Relaxed structures: HfS2 on PtSTe

In the stack, the two sheets are strained by up to about 3% to share a cell.

The stack (Hf13Pt12S38Te12), relaxed in r2SCAN+rVV10:
75
Lattice="13.0473 0 0 -6.5236 11.2993 0 0 0 23.0829" pbc="T T F"
S 2.173 0 7.004
S 8.697 -0.001 7.005
S -1.087 1.882 7.004
S 5.437 1.882 7.005
S 2.174 3.768 7.004
S 8.699 3.768 7.005
S 5.434 5.649 7.005
S -1.088 5.65 7.004
S -4.348 7.532 7.004
S 2.175 7.531 7.004
S -1.086 9.417 7.004
S 5.437 9.417 7.004
Pt -0.001 0 8.209
Pt 6.526 0 8.212
Pt 3.262 1.884 8.209
Pt 9.784 1.884 8.21
Pt -0.002 3.768 8.209
Pt 6.523 3.766 8.211
Pt 3.26 5.648 8.211
Pt -3.261 5.65 8.212
Pt 0.001 7.533 8.209
Pt 6.523 7.531 8.208
Pt -3.26 9.416 8.208
Pt 3.261 9.414 8.209
Te 4.349 0.004 9.644
Te 1.083 1.887 9.642
Te -2.175 3.766 9.65
Te 4.347 3.768 9.65
Te 7.614 5.649 9.648
Te -2.169 7.536 9.648
Te 4.35 7.529 9.647
Te -5.434 9.415 9.638
Te 4.346 11.295 9.643
Te 7.611 1.883 9.651
Te 1.085 5.651 9.652
Te 1.088 9.413 9.651
S 11.352 0.754 13.206
S 1.82 1.618 13.209
S 5.33 2.487 13.199
S 8.841 3.357 13.199
S -0.689 4.227 13.198
S 2.82 5.096 13.197
S 6.328 5.966 13.202
S -3.206 6.832 13.202
S 0.308 7.702 13.195
S 3.82 8.576 13.203
S 7.334 9.442 13.214
S -2.199 10.305 13.206
S 1.314 11.18 13.197
Hf 0.31 0.17 14.648
Hf 3.823 1.038 14.649
Hf 7.336 1.907 14.649
Hf 10.849 2.778 14.648
Hf 1.314 3.646 14.648
Hf 4.825 4.516 14.648
Hf 8.339 5.386 14.648
Hf -1.195 6.255 14.647
Hf 2.317 7.123 14.647
Hf 5.83 7.993 14.649
Hf -3.705 8.862 14.649
Hf -0.191 9.73 14.648
Hf 3.322 10.6 14.648
S 5.83 0.459 16.087
S 9.342 1.329 16.087
S -0.191 2.199 16.087
S 3.324 3.068 16.087
S 6.833 3.936 16.085
S -2.7 4.805 16.084
S 0.812 5.676 16.087
S 4.323 6.545 16.086
S 7.837 7.412 16.089
S -1.696 8.28 16.086
S 1.815 9.151 16.087
S 5.326 10.022 16.088
S -4.205 10.891 16.087
